Relaxed structures from a DFT study of the etch step (*O)SiF3 + H2S(g) → *OH + SiF3(SH)(g) (H2S breaking the last Si-O back bond; once the site has reacted with 1 HF) on α-quartz SiO2(0001) with 9.7 geminal silanols per nm²

They can include metastable forms, forms that only their symmetry keeps from distorting, and reference structures, such as a clean host or a free molecule. Many lattices were held, and may come from another functional. Learned potentials proposed many of the starting structures, and made any amorphous part.

A slab (3 F, 29 H, 82 O, 1 S and 35 Si atoms), relaxed in r2SCAN+rVV10 with the first 56 atoms held:
150
Lattice="12.8783 0 0 -6.4392 11.153 0 0 0 25" pbc="T T F"
O 4.898 0.035 6
H 0.004 0.703 6.009
O 0.299 1.628 6
H 8.283 2.296 6.009
O 8.578 3.221 6
H 3.683 3.89 6.009
O 3.978 4.815 6
H -0.916 5.483 6.009
O -0.621 6.408 6
H 7.363 7.076 6.009
O 7.658 8.001 6
H 2.764 8.669 6.009
O 3.058 9.595 6
H -1.836 10.263 6.009
H 6.634 0.006 6.192
H 2.035 1.599 6.192
H 10.314 3.192 6.192
H 5.714 4.786 6.192
H 1.115 6.379 6.192
H -3.484 7.972 6.192
H 4.794 9.565 6.192
O 7.541 0.274 6.441
O 2.942 1.867 6.441
O -1.658 3.46 6.441
O 6.621 5.053 6.441
O 2.022 6.647 6.441
O -2.578 8.24 6.441
O 5.701 9.833 6.441
Si 4.106 0.968 7.098
Si -0.493 2.562 7.098
Si 7.786 4.155 7.098
Si 3.187 5.748 7.098
Si -1.413 7.341 7.098
Si 6.866 8.935 7.098
Si 2.267 10.528 7.098
O 9.677 0.513 7.697
O 5.077 2.107 7.697
O 0.478 3.7 7.697
O 8.757 5.293 7.697
O 4.157 6.887 7.697
O -0.442 8.48 7.697
O -5.042 10.073 7.697
O -0.869 1.538 8.291
O 7.41 3.131 8.291
O 2.81 4.724 8.291
O -1.789 6.317 8.291
O 6.49 7.911 8.291
O 1.891 9.504 8.291
O -2.709 11.097 8.291
Si 10.744 0.739 8.89
Si 6.144 2.333 8.89
Si 1.545 3.926 8.89
Si -3.054 5.519 8.89
Si 5.225 7.113 8.89
Si 0.625 8.706 8.89
Si -3.974 10.299 8.89
O 6.629 0.91 9.477
O 2.053 2.524 9.514
O 10.302 4.108 9.5
O 5.705 5.693 9.477
O 1.085 7.286 9.497
O -3.486 8.886 9.48
O 4.795 10.466 9.456
O 10.053 1.57 10.087
O 5.481 3.162 10.105
O 0.855 4.762 10.091
O 9.135 6.384 10.093
O 4.508 7.933 10.077
O -0.065 9.536 10.09
O -4.653 11.137 10.089
Si 4.447 9.435 10.65
Si 1.745 1.471 10.704
Si 10.002 3.061 10.697
Si 5.436 4.663 10.692
Si 0.832 6.251 10.713
Si -3.737 7.88 10.72
Si -0.127 11.032 10.68
O 2.968 9.697 11.237
O 4.835 0.1 11.291
O 0.263 1.692 11.307
O 8.538 3.279 11.334
O 3.974 4.843 11.35
O -0.587 6.452 11.453
O 7.746 8.222 11.469
O -1.755 3.268 11.845
O 6.571 4.927 11.811
O 1.992 6.481 11.815
O -2.556 8.098 11.795
O 5.528 9.632 11.823
O 7.395 0.093 11.862
O 2.83 1.646 11.901
Si 2.312 10.58 12.423
Si 4.146 0.926 12.494
Si -0.444 2.576 12.463
Si 7.859 4.215 12.47
Si 3.274 5.77 12.475
Si -1.327 7.388 12.549
Si 6.861 9.063 12.526
O 9.785 0.558 12.918
O 0.623 3.661 12.991
O 8.955 5.273 12.992
O 4.339 6.85 13
O 5.192 1.998 13.083
O -0.302 8.499 13.127
O -5.203 10.392 13.064
H -5.818 11.066 13.401
O -0.823 1.611 13.712
O 7.385 3.344 13.74
O 1.997 9.649 13.706
O -2.651 11.073 13.714
O 2.816 4.891 13.756
O -1.831 6.564 13.839
O 6.457 8.158 13.792
Si 10.737 0.791 14.217
Si 6.185 2.421 14.295
Si 1.557 4.02 14.262
Si -2.986 5.521 14.306
Si 5.259 7.203 14.291
F -3.785 8.726 14.334
Si 0.768 8.794 14.308
Si -3.521 10.223 14.735
O -2.067 4.26 14.785
O 4.944 10.624 14.847
O 1.478 7.487 14.948
O 7.004 1.226 15.011
O 2.302 2.747 14.955
O 6.042 5.952 14.951
H 10.39 3.436 15.112
H 4.514 9.787 15.106
H 6.68 0.329 15.241
H -0.322 4.714 15.221
H 5.635 5.089 15.168
H 1.034 6.637 15.153
H 8.94 1.599 15.274
O 9.907 1.737 15.26
H 4.336 3.138 15.328
O 5.288 3.338 15.319
O 0.643 4.891 15.298
H 3.359 7.792 15.309
O 4.308 8.019 15.341
H 8.027 6.157 15.361
O 0.092 9.765 15.434
H 1.843 2.142 15.547
O 8.974 6.025 15.528
F -4.68 11 15.475
H -0.802 9.591 15.764
F -2.532 9.97 15.981
S 4.328 1.319 17.621
H 4.368 2.412 18.394
H 3.546 0.655 18.484

A slab (3 F, 29 H, 82 O, 1 S and 35 Si atoms), relaxed in r2SCAN+rVV10 with the first 56 atoms held:
150
Lattice="12.8783 0 0 -6.4392 11.153 0 0 0 25" pbc="T T F"
O 4.898 0.035 6
H 0.004 0.703 6.009
O 0.299 1.628 6
H 8.283 2.296 6.009
O 8.578 3.221 6
H 3.683 3.89 6.009
O 3.978 4.815 6
H -0.916 5.483 6.009
O -0.621 6.408 6
H 7.363 7.076 6.009
O 7.658 8.001 6
H 2.764 8.669 6.009
O 3.058 9.595 6
H -1.836 10.263 6.009
H 6.634 0.006 6.192
H 2.035 1.599 6.192
H 10.314 3.192 6.192
H 5.714 4.786 6.192
H 1.115 6.379 6.192
H -3.484 7.972 6.192
H 4.794 9.565 6.192
O 7.541 0.274 6.441
O 2.942 1.867 6.441
O -1.658 3.46 6.441
O 6.621 5.053 6.441
O 2.022 6.647 6.441
O -2.578 8.24 6.441
O 5.701 9.833 6.441
Si 4.106 0.968 7.098
Si -0.493 2.562 7.098
Si 7.786 4.155 7.098
Si 3.187 5.748 7.098
Si -1.413 7.341 7.098
Si 6.866 8.935 7.098
Si 2.267 10.528 7.098
O 9.677 0.513 7.697
O 5.077 2.107 7.697
O 0.478 3.7 7.697
O 8.757 5.293 7.697
O 4.157 6.887 7.697
O -0.442 8.48 7.697
O -5.042 10.073 7.697
O -0.869 1.538 8.291
O 7.41 3.131 8.291
O 2.81 4.724 8.291
O -1.789 6.317 8.291
O 6.49 7.911 8.291
O 1.891 9.504 8.291
O -2.709 11.097 8.291
Si 10.744 0.739 8.89
Si 6.144 2.333 8.89
Si 1.545 3.926 8.89
Si -3.054 5.519 8.89
Si 5.225 7.113 8.89
Si 0.625 8.706 8.89
Si -3.974 10.299 8.89
O 1.101 7.271 9.444
O -3.488 8.874 9.448
O 6.574 0.902 9.504
O 2.044 2.51 9.491
O 10.297 4.11 9.507
O 5.716 5.706 9.495
O 4.812 10.482 9.488
O 10.059 1.585 10.09
O 5.488 3.176 10.1
O 0.87 4.749 10.099
O 9.131 6.375 10.092
O 4.519 7.944 10.078
O -0.06 9.521 10.099
O -4.647 11.122 10.104
Si 1.762 1.471 10.697
Si 10.026 3.074 10.722
Si 5.451 4.667 10.707
Si 0.843 6.255 10.67
Si -3.7 7.876 10.695
Si 4.472 9.437 10.671
Si -0.163 11.012 10.708
O 0.287 1.676 11.327
O 3.002 9.7 11.27
O 4.812 0.009 11.369
O 8.592 3.312 11.421
O 3.987 4.861 11.363
O -0.578 6.452 11.384
O 7.797 8.223 11.471
O -2.5 8.104 11.729
O -1.698 3.294 11.837
O 6.585 4.921 11.83
O 1.998 6.523 11.763
O 5.578 9.601 11.845
O 7.397 0.089 11.854
O 2.857 1.655 11.869
Si 3.275 5.829 12.442
Si 2.313 10.596 12.426
Si -0.408 2.579 12.476
Si 7.854 4.223 12.547
Si -1.288 7.39 12.495
Si 6.855 8.929 12.548
Si 4.099 0.868 12.554
O 9.774 0.586 12.918
O 4.313 6.943 12.945
O 0.678 3.629 13.033
O 5.206 1.929 13.071
O 8.892 5.309 13.13
O -0.227 8.479 13.056
O -5.275 10.274 13.27
H -5.958 10.933 13.527
O -0.832 1.625 13.714
O 1.993 9.677 13.72
O 3.599 0.003 13.803
O 7.343 3.315 13.778
O 2.804 5.023 13.758
O -1.751 6.51 13.751
O 6.504 7.98 13.778
F -3.376 8.853 14.127
Si 10.738 0.797 14.213
Si 6.149 2.369 14.307
Si 1.595 4.094 14.283
Si 5.222 7.128 14.285
Si 0.78 8.773 14.279
Si -2.957 5.612 14.359
Si -4.012 10.273 14.629
O 4.977 10.611 14.775
O -2.136 4.316 14.907
O 5.859 5.804 14.906
O 6.987 1.176 15.029
O 1.474 7.515 15.013
H 2.048 2.019 15.143
O 2.399 2.93 15.066
H 1.054 6.629 15.139
H 4.569 9.772 15.07
H 6.651 0.275 15.198
F 1.664 0.517 15.175
H 4.226 3.072 15.241
H 10.319 3.48 15.183
H -0.314 4.78 15.23
H 5.434 4.976 15.19
H 8.937 1.564 15.278
O 9.903 1.699 15.289
O 0.643 4.995 15.263
H 3.383 7.818 15.325
O 4.335 8.029 15.328
O 5.194 3.173 15.367
H 8.63 7.091 15.425
O -0.017 9.684 15.4
O 9.181 6.319 15.602
F -4.923 9.44 15.72
H -0.019 9.325 16.292
H 4.453 0.491 16.543
S -2.543 10.43 16.698
H -3.54 10.896 17.466

A slab (3 F, 29 H, 82 O, 1 S and 35 Si atoms), relaxed in r2SCAN+rVV10 with the first 56 atoms held:
150
Lattice="12.8783 0 0 -6.4392 11.153 0 0 0 25" pbc="T T F"
O 4.898 0.035 6
H 0.004 0.703 6.009
O 0.299 1.628 6
H 8.283 2.296 6.009
O 8.578 3.221 6
H 3.683 3.89 6.009
O 3.978 4.815 6
H -0.916 5.483 6.009
O -0.621 6.408 6
H 7.363 7.076 6.009
O 7.658 8.001 6
H 2.764 8.669 6.009
O 3.058 9.595 6
H -1.836 10.263 6.009
H 6.634 0.006 6.192
H 2.035 1.599 6.192
H 10.314 3.192 6.192
H 5.714 4.786 6.192
H 1.115 6.379 6.192
H -3.484 7.972 6.192
H 4.794 9.565 6.192
O 7.541 0.274 6.441
O 2.942 1.867 6.441
O -1.658 3.46 6.441
O 6.621 5.053 6.441
O 2.022 6.647 6.441
O -2.578 8.24 6.441
O 5.701 9.833 6.441
Si 4.106 0.968 7.098
Si -0.493 2.562 7.098
Si 7.786 4.155 7.098
Si 3.187 5.748 7.098
Si -1.413 7.341 7.098
Si 6.866 8.935 7.098
Si 2.267 10.528 7.098
O 9.677 0.513 7.697
O 5.077 2.107 7.697
O 0.478 3.7 7.697
O 8.757 5.293 7.697
O 4.157 6.887 7.697
O -0.442 8.48 7.697
O -5.042 10.073 7.697
O -0.869 1.538 8.291
O 7.41 3.131 8.291
O 2.81 4.724 8.291
O -1.789 6.317 8.291
O 6.49 7.911 8.291
O 1.891 9.504 8.291
O -2.709 11.097 8.291
Si 10.744 0.739 8.89
Si 6.144 2.333 8.89
Si 1.545 3.926 8.89
Si -3.054 5.519 8.89
Si 5.225 7.113 8.89
Si 0.625 8.706 8.89
Si -3.974 10.299 8.89
O 1.101 7.271 9.443
O -3.49 8.874 9.449
O 6.576 0.902 9.503
O 2.044 2.51 9.489
O 10.297 4.11 9.508
O 5.717 5.705 9.493
O 4.809 10.481 9.489
O 10.059 1.585 10.09
O 5.487 3.176 10.1
O 0.87 4.749 10.1
O 9.131 6.375 10.092
O 4.52 7.943 10.078
O -0.06 9.521 10.099
O -4.647 11.122 10.104
Si 1.761 1.472 10.695
Si 10.026 3.074 10.722
Si 5.451 4.667 10.705
Si 0.842 6.256 10.67
Si -3.703 7.875 10.696
Si 4.471 9.436 10.672
Si -0.161 11.012 10.706
O 0.287 1.676 11.326
O 3.001 9.695 11.274
O 4.814 0.013 11.366
O 8.592 3.309 11.42
O 3.986 4.864 11.359
O -0.581 6.456 11.382
O 7.791 8.217 11.471
O -2.506 8.104 11.733
O -1.697 3.293 11.837
O 6.585 4.919 11.829
O 1.996 6.526 11.763
O 5.578 9.603 11.845
O 7.398 0.089 11.853
O 2.857 1.658 11.866
Si 3.275 5.833 12.439
Si 2.311 10.593 12.429
Si 4.102 0.874 12.549
Si -0.407 2.577 12.477
Si 7.854 4.221 12.546
Si -1.29 7.391 12.495
Si 6.854 8.929 12.549
O 9.774 0.582 12.92
O 4.316 6.946 12.941
O 0.681 3.625 13.036
O 5.206 1.939 13.064
O 8.894 5.308 13.125
O -0.229 8.479 13.057
O -5.265 10.271 13.262
H -5.938 10.946 13.501
O -0.831 1.618 13.712
O 1.986 9.68 13.725
O 3.606 0.01 13.8
O 7.344 3.316 13.78
O 2.805 5.027 13.755
O -1.752 6.509 13.751
O 6.503 7.986 13.784
F -3.363 8.862 14.146
Si 10.739 0.792 14.213
Si 6.148 2.37 14.304
Si 1.597 4.099 14.283
Si 5.22 7.129 14.284
Si 0.774 8.773 14.282
Si -2.953 5.602 14.354
Si -4.006 10.286 14.63
O 4.973 10.606 14.78
O -2.126 4.305 14.89
O 5.862 5.802 14.896
O 6.982 1.17 15.019
O 1.472 7.517 15.017
F 1.657 0.535 15.149
H 2.055 2.026 15.14
O 2.403 2.94 15.073
H 1.053 6.63 15.142
H 4.561 9.771 15.076
H 6.642 0.271 15.19
H 4.225 3.074 15.241
H 10.327 3.473 15.177
H -0.313 4.784 15.227
H 5.436 4.98 15.191
H 8.938 1.561 15.276
O 9.905 1.697 15.288
O 0.643 5.001 15.26
H 3.377 7.809 15.324
O 4.329 8.02 15.33
O 5.194 3.166 15.369
H 8.63 7.066 15.436
O -0.033 9.679 15.401
O 9.184 6.294 15.605
F -4.916 9.468 15.73
H -0.022 9.328 16.296
H 4.494 0.533 16.507
S -2.541 10.496 16.704
H -3.522 11.024 17.454

A slab (3 F, 29 H, 82 O, 1 S and 35 Si atoms), relaxed in r2SCAN+rVV10 with the first 56 atoms held:
150
Lattice="12.8783 0 0 -6.4392 11.153 0 0 0 25" pbc="T T F"
O 4.898 0.035 6
H 0.004 0.703 6.009
O 0.299 1.628 6
H 8.283 2.296 6.009
O 8.578 3.221 6
H 3.683 3.89 6.009
O 3.978 4.815 6
H -0.916 5.483 6.009
O -0.621 6.408 6
H 7.363 7.076 6.009
O 7.658 8.001 6
H 2.764 8.669 6.009
O 3.058 9.595 6
H -1.836 10.263 6.009
H 6.634 0.006 6.192
H 2.035 1.599 6.192
H 10.314 3.192 6.192
H 5.714 4.786 6.192
H 1.115 6.379 6.192
H -3.484 7.972 6.192
H 4.794 9.565 6.192
O 7.541 0.274 6.441
O 2.942 1.867 6.441
O -1.658 3.46 6.441
O 6.621 5.053 6.441
O 2.022 6.647 6.441
O -2.578 8.24 6.441
O 5.701 9.833 6.441
Si 4.106 0.968 7.098
Si -0.493 2.562 7.098
Si 7.786 4.155 7.098
Si 3.187 5.748 7.098
Si -1.413 7.341 7.098
Si 6.866 8.935 7.098
Si 2.267 10.528 7.098
O 9.677 0.513 7.697
O 5.077 2.107 7.697
O 0.478 3.7 7.697
O 8.757 5.293 7.697
O 4.157 6.887 7.697
O -0.442 8.48 7.697
O -5.042 10.073 7.697
O -0.869 1.538 8.291
O 7.41 3.131 8.291
O 2.81 4.724 8.291
O -1.789 6.317 8.291
O 6.49 7.911 8.291
O 1.891 9.504 8.291
O -2.709 11.097 8.291
Si 10.744 0.739 8.89
Si 6.144 2.333 8.89
Si 1.545 3.926 8.89
Si -3.054 5.519 8.89
Si 5.225 7.113 8.89
Si 0.625 8.706 8.89
Si -3.974 10.299 8.89
O 6.66 0.913 9.458
O 2.052 2.525 9.528
O 10.292 4.113 9.516
O 5.689 5.688 9.476
O 1.07 7.279 9.49
O -3.471 8.883 9.455
O 4.802 10.478 9.485
O 10.043 1.575 10.081
O 5.473 3.156 10.104
O 0.839 4.749 10.083
O 9.126 6.393 10.086
O 4.539 7.945 10.092
O -0.065 9.536 10.083
O -4.647 11.129 10.101
Si 1.743 1.467 10.714
Si 9.995 3.06 10.711
Si 5.417 4.657 10.692
Si 0.798 6.238 10.696
Si -3.718 7.891 10.704
Si 4.472 9.442 10.68
Si -0.116 11.038 10.655
O 4.839 0.134 11.228
O 0.26 1.664 11.319
O 3.949 4.834 11.343
O 2.996 9.684 11.281
O 8.537 3.281 11.367
O -0.629 6.408 11.423
O 7.785 8.297 11.458
O -1.751 3.254 11.85
O 6.555 4.929 11.807
O 1.946 6.468 11.804
O -2.537 8.104 11.771
O 7.391 0.079 11.851
O 2.811 1.616 11.931
O 5.57 9.648 11.854
Si 2.3 10.574 12.44
Si 4.173 0.934 12.463
Si -0.449 2.551 12.476
Si 7.841 4.23 12.486
Si 3.229 5.759 12.459
Si -1.332 7.363 12.526
Si 6.84 8.964 12.567
O 9.755 0.569 12.928
O 5.227 2.028 13.009
O 0.626 3.616 13.017
O 8.928 5.303 13
O 4.26 6.86 12.986
O -0.269 8.458 13.055
O -5.354 10.229 13.459
H -5.992 10.958 13.6
O -0.84 1.582 13.717
O 6.458 7.905 13.689
O 1.958 9.664 13.73
O -2.624 11.059 13.683
O 7.355 3.389 13.772
O 2.787 4.913 13.759
O -1.834 6.563 13.828
H -1.9 10.474 13.95
Si 10.707 0.788 14.23
Si 6.161 2.43 14.28
Si 1.546 4.029 14.284
Si -3 5.538 14.309
Si 5.193 7.112 14.291
F -3.759 8.694 14.27
Si 0.71 8.809 14.299
O -2.093 4.263 14.773
O 4.916 10.613 14.834
O 6.998 1.231 14.972
O 2.33 2.816 15.021
O 5.889 5.84 14.982
H 10.363 3.451 15.123
O 1.383 7.553 15.054
H 4.525 9.763 15.121
H 6.651 0.339 15.193
H 1.927 1.965 15.248
H -0.344 4.739 15.215
H 5.477 4.986 15.221
H 0.973 6.67 15.188
Si -4.423 9.858 15.17
H 8.916 1.609 15.275
O 9.885 1.733 15.276
H 4.239 3.066 15.259
O 5.198 3.242 15.323
O 0.616 4.938 15.271
H 3.355 7.837 15.321
O 4.31 8.032 15.317
O -0.099 9.837 15.279
F 1.691 0.28 15.427
H 8.043 6.206 15.404
O 8.987 6.052 15.546
H -0.916 9.6 15.784
F 7.221 9.166 15.885
S -2.856 9.689 16.688
H -2.888 10.96 17.114

A slab (3 F, 29 H, 82 O, 1 S and 35 Si atoms), relaxed in r2SCAN+rVV10 with the first 56 atoms held:
150
Lattice="12.8783 0 0 -6.4392 11.153 0 0 0 25" pbc="T T F"
O 4.898 0.035 6
H 0.004 0.703 6.009
O 0.299 1.628 6
H 8.283 2.296 6.009
O 8.578 3.221 6
H 3.683 3.89 6.009
O 3.978 4.815 6
H -0.916 5.483 6.009
O -0.621 6.408 6
H 7.363 7.076 6.009
O 7.658 8.001 6
H 2.764 8.669 6.009
O 3.058 9.595 6
H -1.836 10.263 6.009
H 6.634 0.006 6.192
H 2.035 1.599 6.192
H 10.314 3.192 6.192
H 5.714 4.786 6.192
H 1.115 6.379 6.192
H -3.484 7.972 6.192
H 4.794 9.565 6.192
O 7.541 0.274 6.441
O 2.942 1.867 6.441
O -1.658 3.46 6.441
O 6.621 5.053 6.441
O 2.022 6.647 6.441
O -2.578 8.24 6.441
O 5.701 9.833 6.441
Si 4.106 0.968 7.098
Si -0.493 2.562 7.098
Si 7.786 4.155 7.098
Si 3.187 5.748 7.098
Si -1.413 7.341 7.098
Si 6.866 8.935 7.098
Si 2.267 10.528 7.098
O 9.677 0.513 7.697
O 5.077 2.107 7.697
O 0.478 3.7 7.697
O 8.757 5.293 7.697
O 4.157 6.887 7.697
O -0.442 8.48 7.697
O -5.042 10.073 7.697
O -0.869 1.538 8.291
O 7.41 3.131 8.291
O 2.81 4.724 8.291
O -1.789 6.317 8.291
O 6.49 7.911 8.291
O 1.891 9.504 8.291
O -2.709 11.097 8.291
Si 10.744 0.739 8.89
Si 6.144 2.333 8.89
Si 1.545 3.926 8.89
Si -3.054 5.519 8.89
Si 5.225 7.113 8.89
Si 0.625 8.706 8.89
Si -3.974 10.299 8.89
O 6.688 0.915 9.436
O 2.043 2.523 9.526
O 10.284 4.113 9.522
O 5.688 5.687 9.48
O 1.072 7.28 9.492
O -3.466 8.89 9.472
O 4.806 10.478 9.483
O 10.041 1.572 10.08
O 5.47 3.147 10.107
O 0.831 4.751 10.079
O 9.146 6.398 10.099
O 4.532 7.944 10.087
O -0.067 9.538 10.082
O -4.657 11.127 10.097
Si -0.112 11.049 10.632
Si 1.726 1.466 10.71
Si 9.981 3.055 10.712
Si 5.402 4.652 10.69
Si 0.789 6.238 10.694
Si -3.721 7.896 10.717
Si 4.462 9.442 10.674
O 4.831 0.185 11.148
O 0.24 1.663 11.311
O 3.927 4.829 11.324
O 2.98 9.694 11.258
O 8.514 3.265 11.352
O -0.646 6.426 11.407
O 7.779 8.294 11.468
O 6.529 4.908 11.818
O 1.926 6.457 11.814
O -2.548 8.132 11.809
O 7.371 0.081 11.85
O 2.795 1.612 11.923
O -1.772 3.246 11.859
O 5.552 9.634 11.856
Si 4.131 0.857 12.44
Si 2.283 10.571 12.429
Si -0.469 2.536 12.479
Si 7.801 4.177 12.492
Si 3.213 5.741 12.457
Si -1.341 7.344 12.544
Si 6.818 8.951 12.576
O 9.737 0.565 12.923
O 0.605 3.599 13.027
O 8.884 5.237 13.034
O 4.251 6.833 12.985
O -0.302 8.437 13.113
H -2.573 9.927 13.097
O 5.113 1.906 13.152
O -5.369 10.204 13.467
O -2.631 10.809 13.495
H -5.996 10.94 13.614
O -0.856 1.559 13.716
O 7.297 3.292 13.736
O 2.78 4.879 13.749
O 6.441 7.884 13.69
O 1.956 9.643 13.706
O -1.867 6.508 13.809
Si 10.69 0.763 14.226
Si 6.129 2.351 14.336
Si 1.534 4.011 14.287
Si -3.022 5.486 14.32
Si 5.184 7.079 14.292
F -3.813 8.62 14.276
Si 0.73 8.786 14.318
O -2.104 4.223 14.789
O 4.898 10.579 14.813
O 6.991 1.178 15.035
O 2.31 2.803 15.039
O 5.894 5.806 14.967
O 1.452 7.504 14.99
H 10.357 3.409 15.143
H 4.506 9.734 15.113
H 6.672 0.265 15.232
H -0.346 4.731 15.227
H 5.488 4.955 15.23
H 1.017 6.644 15.179
Si -4.408 9.804 15.205
H 8.905 1.56 15.304
O 9.874 1.695 15.289
H 1.894 1.967 15.289
H 4.254 3.056 15.328
O 0.614 4.928 15.276
H 3.342 7.795 15.313
O 4.3 7.987 15.324
F 1.798 0.244 15.411
O 5.215 3.218 15.382
H 8.034 6.165 15.422
O 0.003 9.77 15.39
O 8.979 6.013 15.563
H -0.912 9.606 15.722
F 7.198 9.18 15.91
S -2.834 9.569 16.682
H -2.888 10.813 17.177

A slab (3 F, 29 H, 82 O, 1 S and 35 Si atoms), relaxed in r2SCAN+rVV10 with the first 56 atoms held:
150
Lattice="12.8783 0 0 -6.4392 11.153 0 0 0 25" pbc="T T F"
O 4.898 0.035 6
H 0.004 0.703 6.009
O 0.299 1.628 6
H 8.283 2.296 6.009
O 8.578 3.221 6
H 3.683 3.89 6.009
O 3.978 4.815 6
H -0.916 5.483 6.009
O -0.621 6.408 6
H 7.363 7.076 6.009
O 7.658 8.001 6
H 2.764 8.669 6.009
O 3.058 9.595 6
H -1.836 10.263 6.009
H 6.634 0.006 6.192
H 2.035 1.599 6.192
H 10.314 3.192 6.192
H 5.714 4.786 6.192
H 1.115 6.379 6.192
H -3.484 7.972 6.192
H 4.794 9.565 6.192
O 7.541 0.274 6.441
O 2.942 1.867 6.441
O -1.658 3.46 6.441
O 6.621 5.053 6.441
O 2.022 6.647 6.441
O -2.578 8.24 6.441
O 5.701 9.833 6.441
Si 4.106 0.968 7.098
Si -0.493 2.562 7.098
Si 7.786 4.155 7.098
Si 3.187 5.748 7.098
Si -1.413 7.341 7.098
Si 6.866 8.935 7.098
Si 2.267 10.528 7.098
O 9.677 0.513 7.697
O 5.077 2.107 7.697
O 0.478 3.7 7.697
O 8.757 5.293 7.697
O 4.157 6.887 7.697
O -0.442 8.48 7.697
O -5.042 10.073 7.697
O -0.869 1.538 8.291
O 7.41 3.131 8.291
O 2.81 4.724 8.291
O -1.789 6.317 8.291
O 6.49 7.911 8.291
O 1.891 9.504 8.291
O -2.709 11.097 8.291
Si 10.744 0.739 8.89
Si 6.144 2.333 8.89
Si 1.545 3.926 8.89
Si -3.054 5.519 8.89
Si 5.225 7.113 8.89
Si 0.625 8.706 8.89
Si -3.974 10.299 8.89
O 6.649 0.914 9.467
O 2.042 2.515 9.493
O 10.298 4.109 9.505
O 5.71 5.699 9.491
O 1.085 7.288 9.506
O -3.475 8.888 9.48
O 4.784 10.469 9.476
O 10.05 1.572 10.086
O 5.475 3.163 10.1
O 0.86 4.76 10.095
O 9.137 6.384 10.094
O 4.498 7.932 10.072
O -0.065 9.54 10.087
O -4.658 11.134 10.089
Si 1.745 1.473 10.696
Si 9.997 3.06 10.699
Si 5.427 4.659 10.695
Si 0.826 6.249 10.716
Si -3.741 7.882 10.716
Si 4.432 9.428 10.661
Si -0.131 11.04 10.668
O 4.829 0.132 11.249
O 0.261 1.697 11.3
O 8.535 3.274 11.345
O 3.963 4.848 11.348
O 2.951 9.676 11.255
O -0.606 6.441 11.438
O 7.733 8.228 11.443
O 6.553 4.904 11.832
O 1.977 6.474 11.834
O -2.58 8.089 11.821
O 5.503 9.605 11.846
O 7.391 0.099 11.856
O 2.839 1.68 11.87
O -1.763 3.267 11.851
Si 2.297 10.577 12.429
Si 4.151 0.947 12.478
Si -0.445 2.574 12.456
Si 7.845 4.196 12.483
Si 3.269 5.766 12.482
Si -1.33 7.383 12.541
Si 6.862 9.062 12.519
O 9.796 0.539 12.915
O 5.224 2.027 13.023
O 0.611 3.666 12.991
O 8.929 5.27 13.007
O 4.34 6.837 13.015
O -0.271 8.465 13.098
O -5.195 10.37 13.055
H -5.772 10.999 13.514
H -3.472 10.645 13.625
O -0.826 1.627 13.721
O 1.963 9.685 13.737
O -2.646 11.151 13.733
O 7.399 3.328 13.769
O 2.815 4.884 13.766
O -1.824 6.552 13.839
O 6.492 8.124 13.779
Si 10.746 0.782 14.21
Si 6.171 2.404 14.276
Si 1.544 4.027 14.26
Si -2.992 5.525 14.294
Si 5.285 7.186 14.291
Si 0.755 8.783 14.309
F -3.675 8.701 14.646
O -2.113 4.257 14.811
O 4.983 10.633 14.854
O 6.958 1.184 14.992
O 2.268 2.756 14.984
O 6.054 5.922 14.952
O 1.486 7.492 14.961
H 10.347 3.416 15.099
H 1.05 6.632 15.142
H 4.568 9.783 15.104
H 6.577 0.308 15.206
H -0.331 4.737 15.214
H 5.63 5.065 15.161
H 8.932 1.564 15.258
O 9.896 1.714 15.257
H 4.312 3.119 15.288
O 5.266 3.304 15.307
O 0.631 4.915 15.285
H 3.397 7.805 15.308
O 4.347 8.023 15.341
H 1.755 2.087 15.444
H 8.012 6.082 15.381
O 0.009 9.707 15.436
O 8.979 6.128 15.503
H -0.745 9.317 15.907
Si -4.013 8.894 16.168
F -4.21 10.447 16.391
F 7.49 8.236 16.535
S -2.404 8.251 17.361
H -2.378 9.409 18.044
